Relaxed structures from a DFT study of these cases:
- bis(ethylcyclopentadienyl)ruthenium adsorbed on a full inhibitor layer of acetylacetone (enol) (bound by Hacac → C5H7O2* + ½ H2; 2.5 per nm²) on bare Ru(0001)
- the reaction Ru(EtCp)2 → C14H17Ru* + H* (by C-H scission; Ru(EtCp)2 = bis(ethylcyclopentadienyl)ruthenium) at a full inhibitor layer of acetylacetone (enol) (bound by Hacac → C5H7O2* + ½ H2; 2.5 per nm²) on bare Ru(0001)
- the reaction [C5H6O2]H* + Ru(EtCp)2 → [C5H6O2]Ru(EtCp)* + EtCpH (Ru(EtCp)2 = bis(ethylcyclopentadienyl)ruthenium) at a full inhibitor layer of acetylacetone (enol) (bound by Hacac → C5H7O2* + ½ H2; 2.5 per nm²) on bare Ru(0001)
- bis(ethylcyclopentadienyl)ruthenium adsorbed on a full inhibitor layer of acetylacetone (enol) (bound by Hacac → C5H7O2* + ½ H2; 2.5 per nm²), less one molecule per cell, on bare Ru(0001)
- the reaction Ru(EtCp)2 → C14H17Ru* + H* (by C-H scission; Ru(EtCp)2 = bis(ethylcyclopentadienyl)ruthenium) at a full inhibitor layer of acetylacetone (enol) (bound by Hacac → C5H7O2* + ½ H2; 2.5 per nm²), less one molecule per cell, on bare Ru(0001)
- the reaction [C5H6O2]H* + Ru(EtCp)2 → [C5H6O2]Ru(EtCp)* + EtCpH (Ru(EtCp)2 = bis(ethylcyclopentadienyl)ruthenium) at a full inhibitor layer of acetylacetone (enol) (bound by Hacac → C5H7O2* + ½ H2; 2.5 per nm²), less one molecule per cell, on bare Ru(0001)

They can include metastable forms and reference structures, such as a clean host or a free molecule. Learned potentials proposed many of the starting structures, and made any amorphous part.

A slab (C34H46O8Ru101), relaxed in r2SCAN+rVV10 with the first 50 atoms held:
189
Lattice="13.485 0 0 -6.7425 11.6784 0 0 0 30" pbc="T T F"
Ru 0 1.557 6
Ru 2.697 1.557 6
Ru 5.394 1.557 6
Ru 8.091 1.557 6
Ru 10.788 1.557 6
Ru -1.349 3.893 6
Ru 1.348 3.893 6
Ru 4.045 3.893 6
Ru 6.742 3.893 6
Ru 9.439 3.893 6
Ru -2.697 6.229 6
Ru 0 6.229 6
Ru 2.697 6.229 6
Ru 5.394 6.229 6
Ru 8.091 6.229 6
Ru -4.046 8.564 6
Ru -1.349 8.564 6
Ru 1.348 8.564 6
Ru 4.045 8.564 6
Ru 6.742 8.564 6
Ru -5.394 10.9 6
Ru -2.697 10.9 6
Ru 0 10.9 6
Ru 2.697 10.9 6
Ru 5.394 10.9 6
Ru 1.348 0.779 8.126
Ru 4.045 0.779 8.126
Ru 6.742 0.779 8.126
Ru 9.439 0.779 8.126
Ru 12.136 0.779 8.126
Ru 0 3.114 8.126
Ru 2.697 3.114 8.126
Ru 5.394 3.114 8.126
Ru 8.091 3.114 8.126
Ru 10.788 3.114 8.126
Ru -1.349 5.45 8.126
Ru 1.348 5.45 8.126
Ru 4.045 5.45 8.126
Ru 6.742 5.45 8.126
Ru 9.439 5.45 8.126
Ru -2.697 7.786 8.126
Ru 0 7.786 8.126
Ru 2.697 7.786 8.126
Ru 5.394 7.786 8.126
Ru 8.091 7.786 8.126
Ru -4.046 10.121 8.126
Ru -1.349 10.121 8.126
Ru 1.348 10.121 8.126
Ru 4.045 10.121 8.126
Ru 6.742 10.121 8.126
Ru 5.394 1.56 10.243
Ru -1.343 3.894 10.249
Ru 1.355 3.896 10.241
Ru 4.042 3.895 10.239
Ru -2.708 6.229 10.249
Ru 2.71 6.224 10.245
Ru 5.396 6.227 10.24
Ru -1.353 8.567 10.249
Ru 1.352 8.573 10.247
Ru 0.013 10.913 10.239
Ru 2.714 10.904 10.225
Ru 2.688 1.547 10.25
Ru 0.001 1.551 10.254
Ru 8.104 1.551 10.26
Ru 10.786 1.552 10.254
Ru 6.749 3.898 10.257
Ru 9.439 3.897 10.253
Ru 0.01 6.22 10.256
Ru 8.089 6.242 10.258
Ru -4.053 8.553 10.259
Ru 4.043 8.557 10.275
Ru 6.744 8.567 10.284
Ru -5.403 10.902 10.261
Ru -2.704 10.904 10.251
Ru 5.383 10.903 10.256
Ru 1.333 0.796 12.338
Ru 4.032 0.824 12.303
Ru 6.704 0.782 12.287
Ru 12.144 0.771 12.286
Ru -0.01 3.11 12.271
Ru 2.696 3.119 12.261
Ru 5.402 3.116 12.257
Ru 8.092 3.111 12.32
Ru 10.839 3.106 12.275
Ru -1.33 5.431 12.27
Ru 6.746 5.429 12.279
Ru 9.469 5.423 12.342
Ru -2.654 7.772 12.298
Ru -0.015 7.79 12.252
Ru 2.672 7.811 12.305
Ru 5.375 7.772 12.33
Ru -4.03 10.116 12.29
Ru -1.346 10.125 12.258
Ru 1.309 10.102 12.32
Ru 4.067 10.131 12.29
Ru 6.683 10.144 12.307
Ru 1.305 5.46 12.359
Ru 8.062 7.824 12.435
Ru 9.502 0.805 12.468
Ru 4.094 5.376 12.451
O 6.791 0.64 14.382
C 4.795 5.822 14.448
C 2.305 6.262 14.448
O 2.562 7.573 14.408
O -2.774 7.694 14.416
C 8.193 8.991 14.449
C 1.065 11.457 14.438
O 1.486 1.012 14.472
C 3.869 1.038 14.464
C 9.41 1.721 14.463
O 8.31 2.624 14.513
C 3.443 5.366 14.53
C 9.756 5.509 14.505
C 0.968 5.786 14.519
C -3.869 6.929 14.466
O 5.043 7.222 14.536
H -3.373 9.058 14.539
O -4.12 9.765 14.456
C 0.8 10.058 14.458
H 6.725 10.616 14.498
H -2.789 11.623 14.484
C 9.143 0.32 14.567
H 7.511 2.002 14.577
H 11.073 3.135 14.632
H 6.847 5.081 14.598
H 4.107 7.612 14.603
C 8.331 7.583 14.586
H -0.233 9.804 14.712
H -2.734 5.181 14.796
H 0.216 6.529 14.775
H 3.258 4.376 14.932
H 1.541 9.399 14.9
C 2.598 1.439 14.991
H 4.715 1.487 14.975
H 0.798 4.808 14.957
H 8.959 4.94 14.972
H 7.509 7.038 15.029
H 3.163 11.353 14.989
H 5.6 3.967 15.137
C 5.875 5.024 15.115
C 7.051 9.728 15.074
H 11.384 1.516 15.237
C 10.615 2.283 15.153
H 6.204 9.067 15.23
H 0.395 1.847 15.311
H 7.394 10.138 16.033
C 2.52 2.317 16.117
O 0.171 2.482 16.059
H 6.027 5.381 16.142
H 10.337 2.632 16.156
H -2.209 10.361 16.328
H -1.912 6.192 16.354
H 3.44 2.608 16.606
C 1.337 2.806 16.603
H 0.049 8.027 16.58
H 6.243 0.399 16.825
H -4.219 8.709 17.131
C -1.337 6.391 17.243
H -2.91 11.673 17.241
C -2.199 10.839 17.312
H 0.833 4.704 17.405
C -0.306 7.373 17.365
H -0.08 10.568 17.646
C -0.808 11.382 17.606
C 1.242 3.747 17.743
H 2.759 7.348 17.729
C -3.739 8.89 18.083
H 2.216 3.916 18.197
C -2.713 9.862 18.32
H 0.547 3.363 18.493
C -1.484 5.749 18.512
H 5.965 0.23 18.562
H -2.181 4.958 18.745
C 0.193 7.346 18.708
Ru -1.936 7.862 18.717
C 2.686 7.438 18.816
H 1.346 9.13 18.8
H 2.744 6.434 19.239
H 3.547 8.008 19.169
C 1.37 8.117 19.21
C -4.004 8.198 19.305
C -0.541 6.336 19.412
H 8.762 7.405 19.445
C -2.349 9.762 19.702
H -1.602 10.357 20.204
H 1.308 8.215 20.297
C -3.141 8.736 20.307
H -0.397 6.068 20.449
H -3.098 8.428 21.341

A slab (C34H46O8Ru101), relaxed in r2SCAN+rVV10 with the first 50 atoms held:
189
Lattice="13.485 0 0 -6.7425 11.6784 0 0 0 30" pbc="T T F"
Ru 0 1.557 6
Ru 2.697 1.557 6
Ru 5.394 1.557 6
Ru 8.091 1.557 6
Ru 10.788 1.557 6
Ru -1.349 3.893 6
Ru 1.348 3.893 6
Ru 4.045 3.893 6
Ru 6.742 3.893 6
Ru 9.439 3.893 6
Ru -2.697 6.229 6
Ru 0 6.229 6
Ru 2.697 6.229 6
Ru 5.394 6.229 6
Ru 8.091 6.229 6
Ru -4.046 8.564 6
Ru -1.349 8.564 6
Ru 1.348 8.564 6
Ru 4.045 8.564 6
Ru 6.742 8.564 6
Ru -5.394 10.9 6
Ru -2.697 10.9 6
Ru 0 10.9 6
Ru 2.697 10.9 6
Ru 5.394 10.9 6
Ru 1.348 0.779 8.126
Ru 4.045 0.779 8.126
Ru 6.742 0.779 8.126
Ru 9.439 0.779 8.126
Ru 12.136 0.779 8.126
Ru 0 3.114 8.126
Ru 2.697 3.114 8.126
Ru 5.394 3.114 8.126
Ru 8.091 3.114 8.126
Ru 10.788 3.114 8.126
Ru -1.349 5.45 8.126
Ru 1.348 5.45 8.126
Ru 4.045 5.45 8.126
Ru 6.742 5.45 8.126
Ru 9.439 5.45 8.126
Ru -2.697 7.786 8.126
Ru 0 7.786 8.126
Ru 2.697 7.786 8.126
Ru 5.394 7.786 8.126
Ru 8.091 7.786 8.126
Ru -4.046 10.121 8.126
Ru -1.349 10.121 8.126
Ru 1.348 10.121 8.126
Ru 4.045 10.121 8.126
Ru 6.742 10.121 8.126
Ru 2.682 1.555 10.24
Ru 5.398 1.562 10.236
Ru 1.358 3.894 10.246
Ru 2.71 6.22 10.245
Ru 5.398 6.227 10.24
Ru -1.348 8.565 10.249
Ru 1.352 8.572 10.245
Ru -2.7 10.889 10.242
Ru 0.013 10.91 10.235
Ru 2.715 10.904 10.225
Ru 0 1.553 10.252
Ru 8.103 1.552 10.259
Ru 10.784 1.55 10.255
Ru -1.343 3.892 10.254
Ru 4.033 3.9 10.251
Ru 6.75 3.897 10.257
Ru 9.442 3.897 10.257
Ru -2.707 6.227 10.25
Ru 0.011 6.216 10.258
Ru 8.093 6.241 10.262
Ru -4.052 8.554 10.256
Ru 4.043 8.558 10.269
Ru 6.745 8.565 10.28
Ru -5.402 10.903 10.262
Ru 5.382 10.902 10.253
Ru 5.411 3.123 12.25
Ru 1.309 0.787 12.333
Ru 4.038 0.79 12.273
Ru 6.701 0.784 12.276
Ru 12.137 0.771 12.284
Ru 2.733 3.045 12.332
Ru -0.01 3.105 12.275
Ru 8.091 3.115 12.319
Ru 10.844 3.103 12.281
Ru -1.328 5.432 12.273
Ru 6.75 5.431 12.28
Ru 9.477 5.426 12.35
Ru -2.651 7.778 12.294
Ru -0.007 7.779 12.252
Ru 2.672 7.812 12.299
Ru 5.375 7.779 12.323
Ru -4.024 10.12 12.289
Ru -1.345 10.131 12.259
Ru 1.303 10.105 12.312
Ru 4.062 10.134 12.287
Ru 6.683 10.141 12.308
Ru 4.099 5.393 12.449
Ru 1.312 5.455 12.356
Ru 8.07 7.818 12.421
Ru 9.487 0.808 12.477
H 3.999 0.835 14.139
C 3.586 1.922 14.174
O 6.724 0.665 14.374
C 4.834 5.892 14.442
C 2.335 6.282 14.442
O 2.557 7.599 14.4
O -2.763 7.731 14.406
C 8.216 9.033 14.446
C 0.721 10.077 14.429
H 6.677 10.607 14.408
C 0.994 11.477 14.431
O 1.428 0.989 14.467
C 9.349 1.731 14.467
O 8.253 2.639 14.506
C 3.494 5.417 14.53
C 9.781 5.546 14.513
C 1.017 5.756 14.53
C -3.856 6.967 14.46
O 5.051 7.297 14.516
H -3.354 9.11 14.545
O -4.105 9.81 14.455
C 9.075 0.332 14.572
H 7.449 2.022 14.563
H 10.993 3.155 14.633
H 6.896 5.166 14.575
C 8.346 7.625 14.579
H 4.107 7.668 14.588
H 4.346 2.489 14.717
H -0.318 9.831 14.671
H -2.707 5.245 14.828
H 0.242 6.465 14.807
C 2.335 1.822 14.888
H 3.324 4.427 14.925
H 1.449 9.404 14.874
H 0.91 4.771 14.974
H 8.986 4.974 14.984
H 7.523 7.089 15.027
C 7.051 9.763 15.031
H 3.087 11.363 15.007
C 5.937 5.129 15.116
H 11.318 1.538 15.244
C 10.546 2.297 15.158
H 5.676 4.074 15.201
H 6.229 9.082 15.228
H 0.258 1.267 15.517
H -0.811 7.943 16.01
H 7.373 10.252 15.958
C 2.086 2.571 16.079
H 6.111 5.536 16.121
H 10.266 2.645 16.16
H -1.544 11.35 16.216
O -0.098 1.735 16.333
H 2.868 3.197 16.483
C 0.887 2.526 16.738
H -3.939 10.135 16.844
H 7.081 1.115 16.929
H -2.857 6.466 16.944
H 2.235 6.84 17.019
C -0.926 7.603 17.027
H 4.6 1.046 17.11
H 1.316 9.198 17.142
C 5.182 0.118 17.214
C -2.018 6.823 17.521
C 6.597 0.46 17.656
H -0.249 4.057 17.661
H 3.395 7.975 17.721
C -3.493 10.171 17.828
H 0.459 11.236 17.759
C 0.554 3.359 17.919
C 2.425 7.494 17.872
C 1.307 8.532 18.01
C -0.032 7.877 18.111
C -2.3 10.894 18.152
H 1.415 3.932 18.256
Ru -2.01 8.741 18.541
H 6.598 0.976 18.619
H 0.186 2.731 18.733
H 2.488 6.871 18.767
C -1.806 6.612 18.92
H 1.486 9.154 18.892
C -3.977 9.531 19.01
H -4.857 8.91 19.084
C -0.586 7.264 19.282
C -2.046 10.682 19.545
H -2.458 6.067 19.586
C -3.077 9.845 20.075
H -1.212 11.081 20.102
H -0.15 7.294 20.27
H -3.157 9.506 21.097

A slab (C20H28O8Ru100), relaxed in r2SCAN+rVV10 with the first 50 atoms held:
156
Lattice="13.485 0 0 -6.7425 11.6784 0 0 0 27.5" pbc="T T F"
Ru 0 1.557 6
Ru 2.697 1.557 6
Ru 5.394 1.557 6
Ru 8.091 1.557 6
Ru 10.788 1.557 6
Ru -1.349 3.893 6
Ru 1.348 3.893 6
Ru 4.045 3.893 6
Ru 6.742 3.893 6
Ru 9.439 3.893 6
Ru -2.697 6.229 6
Ru 0 6.229 6
Ru 2.697 6.229 6
Ru 5.394 6.229 6
Ru 8.091 6.229 6
Ru -4.046 8.564 6
Ru -1.349 8.564 6
Ru 1.348 8.564 6
Ru 4.045 8.564 6
Ru 6.742 8.564 6
Ru -5.394 10.9 6
Ru -2.697 10.9 6
Ru 0 10.9 6
Ru 2.697 10.9 6
Ru 5.394 10.9 6
Ru 1.348 0.779 8.126
Ru 4.045 0.779 8.126
Ru 6.742 0.779 8.126
Ru 9.439 0.779 8.126
Ru 12.136 0.779 8.126
Ru 0 3.114 8.126
Ru 2.697 3.114 8.126
Ru 5.394 3.114 8.126
Ru 8.091 3.114 8.126
Ru 10.788 3.114 8.126
Ru -1.349 5.45 8.126
Ru 1.348 5.45 8.126
Ru 4.045 5.45 8.126
Ru 6.742 5.45 8.126
Ru 9.439 5.45 8.126
Ru -2.697 7.786 8.126
Ru 0 7.786 8.126
Ru 2.697 7.786 8.126
Ru 5.394 7.786 8.126
Ru 8.091 7.786 8.126
Ru -4.046 10.121 8.126
Ru -1.349 10.121 8.126
Ru 1.348 10.121 8.126
Ru 4.045 10.121 8.126
Ru 6.742 10.121 8.126
Ru 0 1.553 10.249
Ru 2.682 1.556 10.238
Ru 5.399 1.561 10.237
Ru 1.358 3.896 10.247
Ru 2.709 6.22 10.247
Ru 5.398 6.226 10.239
Ru -1.349 8.565 10.249
Ru 1.352 8.573 10.246
Ru -2.7 10.889 10.242
Ru 0.014 10.911 10.237
Ru 2.715 10.903 10.225
Ru 10.785 1.55 10.254
Ru 8.103 1.552 10.26
Ru -1.343 3.891 10.253
Ru 4.032 3.899 10.251
Ru 6.751 3.897 10.257
Ru 9.441 3.898 10.257
Ru -2.707 6.227 10.25
Ru 0.012 6.216 10.259
Ru 8.093 6.241 10.262
Ru -4.051 8.554 10.257
Ru 4.044 8.558 10.269
Ru 6.745 8.564 10.279
Ru -5.401 10.901 10.26
Ru 5.382 10.902 10.252
Ru 5.412 3.123 12.249
Ru 1.309 0.784 12.326
Ru 4.037 0.792 12.272
Ru 6.7 0.784 12.282
Ru 12.138 0.772 12.283
Ru 2.73 3.045 12.332
Ru -0.011 3.105 12.274
Ru 8.091 3.115 12.32
Ru 10.844 3.102 12.279
Ru -1.328 5.43 12.273
Ru 6.751 5.43 12.279
Ru -2.65 7.778 12.296
Ru -0.006 7.779 12.252
Ru 2.675 7.814 12.3
Ru 5.377 7.777 12.322
Ru -4.024 10.12 12.29
Ru -1.345 10.132 12.259
Ru 1.303 10.105 12.313
Ru 4.064 10.134 12.287
Ru 6.683 10.14 12.306
Ru 9.479 5.426 12.352
Ru 1.311 5.461 12.363
Ru 8.073 7.818 12.417
Ru 9.487 0.808 12.474
Ru 4.098 5.391 12.452
H 4 0.838 14.134
C 3.577 1.922 14.173
O 6.722 0.668 14.39
C 4.833 5.886 14.437
O 2.578 7.612 14.406
O -2.751 7.732 14.415
C 0.716 10.077 14.432
H 6.68 10.598 14.417
C 0.988 11.477 14.438
O 1.427 0.965 14.45
C 9.352 1.726 14.464
O 8.258 2.636 14.504
C 3.488 5.421 14.533
C 9.789 5.548 14.52
C 1.012 5.798 14.544
C 2.339 6.3 14.458
C -3.844 6.967 14.467
O 5.06 7.29 14.511
C 8.226 9.032 14.452
H -3.347 9.11 14.54
O -4.098 9.809 14.459
C 9.073 0.327 14.568
H 7.453 2.019 14.57
H 10.992 3.151 14.633
H 6.894 5.158 14.571
C 8.355 7.624 14.574
H 4.116 7.667 14.582
H 4.329 2.493 14.722
H -0.323 9.829 14.673
H -2.701 5.243 14.837
H 0.248 6.527 14.81
C 2.324 1.805 14.88
H 3.311 4.433 14.931
H 1.442 9.407 14.884
H 0.884 4.816 14.989
H 8.991 4.977 14.987
H 7.531 7.085 15.018
C 7.06 9.759 15.04
H 3.085 11.355 14.997
C 5.933 5.119 15.11
H 11.326 1.532 15.233
C 10.551 2.289 15.154
H 5.673 4.063 15.188
H 6.242 9.074 15.24
H 0.274 1.167 15.51
H 7.389 10.246 15.965
C 2.061 2.524 16.087
H 6.108 5.52 16.117
H 10.272 2.629 16.16
O -0.082 1.585 16.355
H 2.827 3.166 16.498
C 0.88 2.401 16.765
H -0.3 3.82 17.797
C 0.544 3.156 17.998
H 1.387 3.75 18.343
H 0.232 2.467 18.785

A slab (C34H46O8Ru101), relaxed in r2SCAN+rVV10 with the first 50 atoms held:
189
Lattice="13.485 0 0 -6.7425 11.6784 0 0 0 30" pbc="T T F"
Ru 0 1.557 6
Ru 2.697 1.557 6
Ru 5.394 1.557 6
Ru 8.091 1.557 6
Ru 10.788 1.557 6
Ru -1.349 3.893 6
Ru 1.348 3.893 6
Ru 4.045 3.893 6
Ru 6.742 3.893 6
Ru 9.439 3.893 6
Ru -2.697 6.229 6
Ru 0 6.229 6
Ru 2.697 6.229 6
Ru 5.394 6.229 6
Ru 8.091 6.229 6
Ru -4.046 8.564 6
Ru -1.349 8.564 6
Ru 1.348 8.564 6
Ru 4.045 8.564 6
Ru 6.742 8.564 6
Ru -5.394 10.9 6
Ru -2.697 10.9 6
Ru 0 10.9 6
Ru 2.697 10.9 6
Ru 5.394 10.9 6
Ru 1.348 0.779 8.126
Ru 4.045 0.779 8.126
Ru 6.742 0.779 8.126
Ru 9.439 0.779 8.126
Ru 12.136 0.779 8.126
Ru 0 3.114 8.126
Ru 2.697 3.114 8.126
Ru 5.394 3.114 8.126
Ru 8.091 3.114 8.126
Ru 10.788 3.114 8.126
Ru -1.349 5.45 8.126
Ru 1.348 5.45 8.126
Ru 4.045 5.45 8.126
Ru 6.742 5.45 8.126
Ru 9.439 5.45 8.126
Ru -2.697 7.786 8.126
Ru 0 7.786 8.126
Ru 2.697 7.786 8.126
Ru 5.394 7.786 8.126
Ru 8.091 7.786 8.126
Ru -4.046 10.121 8.126
Ru -1.349 10.121 8.126
Ru 1.348 10.121 8.126
Ru 4.045 10.121 8.126
Ru 6.742 10.121 8.126
Ru -0.002 1.564 10.246
Ru 2.684 1.564 10.239
Ru 5.41 1.558 10.249
Ru 10.793 1.568 10.233
Ru -1.348 3.889 10.239
Ru 1.357 3.899 10.243
Ru -2.705 6.226 10.249
Ru 2.71 6.217 10.242
Ru 5.401 6.225 10.238
Ru -1.351 8.573 10.241
Ru 1.343 8.568 10.246
Ru -2.7 10.89 10.247
Ru -0.006 10.904 10.247
Ru 2.704 10.882 10.235
Ru 5.392 10.896 10.249
Ru 8.087 1.562 10.257
Ru 4.034 3.895 10.25
Ru 6.748 3.896 10.254
Ru 9.442 3.895 10.27
Ru 0.016 6.216 10.251
Ru 8.094 6.238 10.261
Ru -4.049 8.556 10.255
Ru 4.052 8.557 10.257
Ru 6.748 8.563 10.273
Ru -5.403 10.902 10.252
Ru -0.013 7.771 12.25
Ru 1.301 0.782 12.315
Ru 4.025 0.848 12.309
Ru 6.76 0.78 12.32
Ru 9.49 0.77 12.274
Ru 12.146 0.765 12.272
Ru -0.008 3.113 12.269
Ru 2.713 3.057 12.339
Ru 5.431 3.118 12.254
Ru -1.332 5.425 12.265
Ru 6.754 5.428 12.279
Ru 9.486 5.439 12.341
Ru -2.647 7.792 12.285
Ru 2.68 7.81 12.282
Ru 5.381 7.778 12.32
Ru -4.06 10.112 12.302
Ru 1.363 10.127 12.315
Ru 4.064 10.125 12.275
Ru 6.699 10.134 12.291
Ru 8.086 3.117 12.358
Ru 10.808 3.06 12.356
Ru 4.093 5.391 12.44
Ru 1.305 5.463 12.366
Ru 8.069 7.831 12.439
Ru -1.256 10.121 12.378
H -2.586 10.95 13.186
H 9.67 0.769 14.078
C 10.322 1.753 14.127
C -0.199 10.718 14.068
H 3.848 0.97 14.186
C 3.411 2.03 14.227
C 4.799 5.892 14.424
C 2.307 6.294 14.432
C -3.816 6.997 14.442
O 2.563 7.604 14.371
O -2.745 7.786 14.384
O 1.321 0.95 14.452
O 8.345 3.001 14.535
C 3.456 5.421 14.517
C 9.842 5.587 14.486
C 0.971 5.82 14.532
O 5.037 7.294 14.505
C 8.169 8.999 14.489
H -3.392 9.162 14.523
O -4.183 9.814 14.469
H 6.633 10.549 14.545
H 5.827 1.147 14.648
H 6.858 5.193 14.565
C 8.362 7.6 14.594
H 4.099 7.677 14.569
H 1.124 8.942 14.624
C 6.57 0.368 14.734
H 11.219 1.419 14.655
C 0.912 9.996 14.718
H 4.119 2.635 14.794
H -2.653 5.263 14.804
H 0.219 6.57 14.781
C 2.14 1.864 14.884
H 3.287 4.436 14.921
H 9.028 5.046 14.945
C 9.509 2.615 14.952
H 0.813 4.844 14.979
H 7.572 7.018 15.045
H 5.644 4.066 15.145
C 5.892 5.127 15.095
C 7.01 9.692 15.131
H 6.193 8.998 15.301
H 0.079 1.167 15.397
H 3.628 10.46 15.634
C 7.624 0.396 15.703
C 1.565 10.83 15.691
H 7.741 3.599 15.938
C 1.761 2.631 16.03
H 6.053 5.508 16.111
H 7.354 10.116 16.082
O -0.372 1.636 16.171
H 7.865 1.226 16.349
C 9.938 2.928 16.282
Ru -0.538 10.576 16.29
H 2.458 3.341 16.449
H -2.776 8.649 16.413
C 2.843 10.523 16.405
C 0.528 2.513 16.605
H 10.925 2.605 16.579
H 2.511 8.392 16.625
H -3.349 11.274 16.7
O 7.856 3.84 16.902
H -0.43 7.175 16.99
C -2.235 9.361 17.012
H 3.106 11.377 17.038
C 9.113 3.503 17.202
C 2.843 9.239 17.227
C -2.536 10.744 17.174
H -0.767 3.997 17.375
H 3.845 9.02 17.603
C 0.056 3.365 17.725
C -1.066 9.047 17.774
C -0.506 7.673 17.961
H 0.852 4.007 18.096
H 2.168 9.335 18.078
C -1.558 11.303 18.054
H 5.235 0.654 18.378
H 0.509 7.742 18.36
C -0.656 10.255 18.426
H -0.329 2.748 18.54
H -2.378 6.703 18.466
C 9.482 3.784 18.611
H 10.51 3.493 18.816
H 9.361 4.849 18.821
C -1.384 6.839 18.898
H -0.951 5.852 19.073
H 0.19 10.356 19.09
H 8.812 3.247 19.288
H -1.506 7.333 19.864

A slab (C34H46O8Ru101), relaxed in r2SCAN+rVV10 with the first 50 atoms held:
189
Lattice="13.485 0 0 -6.7425 11.6784 0 0 0 30" pbc="T T F"
Ru 0 1.557 6
Ru 2.697 1.557 6
Ru 5.394 1.557 6
Ru 8.091 1.557 6
Ru 10.788 1.557 6
Ru -1.349 3.893 6
Ru 1.348 3.893 6
Ru 4.045 3.893 6
Ru 6.742 3.893 6
Ru 9.439 3.893 6
Ru -2.697 6.229 6
Ru 0 6.229 6
Ru 2.697 6.229 6
Ru 5.394 6.229 6
Ru 8.091 6.229 6
Ru -4.046 8.564 6
Ru -1.349 8.564 6
Ru 1.348 8.564 6
Ru 4.045 8.564 6
Ru 6.742 8.564 6
Ru -5.394 10.9 6
Ru -2.697 10.9 6
Ru 0 10.9 6
Ru 2.697 10.9 6
Ru 5.394 10.9 6
Ru 1.348 0.779 8.126
Ru 4.045 0.779 8.126
Ru 6.742 0.779 8.126
Ru 9.439 0.779 8.126
Ru 12.136 0.779 8.126
Ru 0 3.114 8.126
Ru 2.697 3.114 8.126
Ru 5.394 3.114 8.126
Ru 8.091 3.114 8.126
Ru 10.788 3.114 8.126
Ru -1.349 5.45 8.126
Ru 1.348 5.45 8.126
Ru 4.045 5.45 8.126
Ru 6.742 5.45 8.126
Ru 9.439 5.45 8.126
Ru -2.697 7.786 8.126
Ru 0 7.786 8.126
Ru 2.697 7.786 8.126
Ru 5.394 7.786 8.126
Ru 8.091 7.786 8.126
Ru -4.046 10.121 8.126
Ru -1.349 10.121 8.126
Ru 1.348 10.121 8.126
Ru 4.045 10.121 8.126
Ru 6.742 10.121 8.126
Ru -0.001 1.563 10.246
Ru 2.685 1.564 10.239
Ru 5.41 1.559 10.245
Ru 10.793 1.566 10.233
Ru -1.347 3.889 10.238
Ru 1.358 3.899 10.243
Ru 4.034 3.895 10.249
Ru -2.704 6.226 10.25
Ru 2.711 6.22 10.244
Ru 5.4 6.225 10.24
Ru -1.353 8.574 10.241
Ru 1.344 8.567 10.249
Ru -2.701 10.891 10.244
Ru -0.004 10.903 10.245
Ru 2.701 10.88 10.239
Ru 8.091 1.563 10.253
Ru 6.748 3.896 10.254
Ru 9.442 3.896 10.27
Ru 0.016 6.217 10.251
Ru 8.094 6.237 10.259
Ru -4.048 8.554 10.253
Ru 4.05 8.556 10.262
Ru 6.746 8.561 10.274
Ru -5.403 10.902 10.251
Ru 5.39 10.896 10.25
Ru -0.013 7.774 12.249
Ru 1.306 0.781 12.314
Ru 6.77 0.78 12.307
Ru 9.488 0.769 12.277
Ru 12.148 0.768 12.272
Ru 4.03 0.851 12.308
Ru -0.005 3.11 12.269
Ru 2.713 3.057 12.34
Ru 5.43 3.121 12.253
Ru -1.331 5.424 12.264
Ru 6.755 5.427 12.279
Ru 9.489 5.439 12.342
Ru -2.644 7.791 12.289
Ru 2.673 7.813 12.295
Ru 5.378 7.775 12.323
Ru -4.059 10.108 12.297
Ru 1.354 10.121 12.321
Ru 4.06 10.124 12.279
Ru 6.7 10.132 12.294
Ru 8.087 3.117 12.358
Ru 10.808 3.06 12.354
Ru 4.095 5.39 12.444
Ru 1.307 5.46 12.359
Ru 8.071 7.824 12.433
Ru -1.261 10.135 12.367
H -2.603 10.954 13.175
H 9.685 0.753 14.08
C 10.325 1.748 14.122
C -0.221 10.734 14.068
H 3.908 0.977 14.19
C 3.438 2.025 14.226
C 4.794 5.893 14.43
C 2.299 6.289 14.439
C -3.802 6.99 14.449
O 2.54 7.602 14.397
O -2.737 7.788 14.4
O -4.181 9.794 14.446
O 1.355 0.927 14.45
O 8.342 2.979 14.546
C 3.453 5.419 14.521
C 9.862 5.581 14.487
C 0.974 5.782 14.522
O 5.024 7.295 14.51
C 8.173 8.98 14.466
H -3.387 9.14 14.524
H 6.603 10.509 14.479
H 6.058 1.263 14.554
H 11.232 1.426 14.64
H 6.853 5.189 14.572
C 8.369 7.584 14.587
H 4.083 7.673 14.578
C 6.665 0.38 14.724
H 0.824 8.823 14.701
H 4.139 2.641 14.791
H -2.632 5.258 14.803
H 0.197 6.5 14.774
C 0.719 9.891 14.808
C 2.173 1.839 14.89
H 3.284 4.434 14.924
H 9.048 5.035 14.942
C 9.513 2.604 14.953
H 0.843 4.799 14.966
H 7.582 6.999 15.039
C 5.889 5.132 15.106
C 7.006 9.673 15.085
H 5.638 4.073 15.168
H 3.947 10.027 15.179
H 6.204 8.969 15.274
H 0.116 1.126 15.396
C 7.647 0.294 15.767
C 1.383 10.633 15.84
H 7.754 3.589 15.946
H 7.336 10.138 16.022
C 1.801 2.573 16.06
H 6.053 5.522 16.118
O -0.329 1.566 16.19
C 3.847 10.382 16.213
H 4.061 11.453 16.215
C 9.955 2.929 16.276
Ru -0.753 10.716 16.272
H -3.659 11.171 16.296
H 7.954 1.102 16.413
H 2.503 3.27 16.496
C 0.577 2.425 16.649
H 10.95 2.621 16.564
H -2.818 8.634 16.627
H 0.315 7.629 16.706
C 2.442 10.099 16.747
H 4.604 9.885 16.823
O 7.88 3.85 16.905
H 2.301 9.02 16.852
C -2.849 10.851 16.933
H -1.234 6.87 17.05
C -2.407 9.507 17.11
C 9.141 3.521 17.195
H -0.678 3.89 17.523
C -0.308 7.23 17.507
C 4.725 0.017 17.729
H 2.331 10.541 17.743
H 4.645 1.091 17.812
C 0.125 3.21 17.825
H 0.207 6.374 17.949
C -1.302 9.501 18.018
H 0.938 3.8 18.243
C -1.066 10.862 18.397
H -0.278 2.544 18.592
C 9.536 3.847 18.588
C -0.574 8.308 18.55
H 9.461 4.926 18.748
H 10.553 3.523 18.795
H 0.375 8.643 18.981
H -0.294 11.196 19.075
H 8.852 3.37 19.295
H -1.154 7.884 19.381
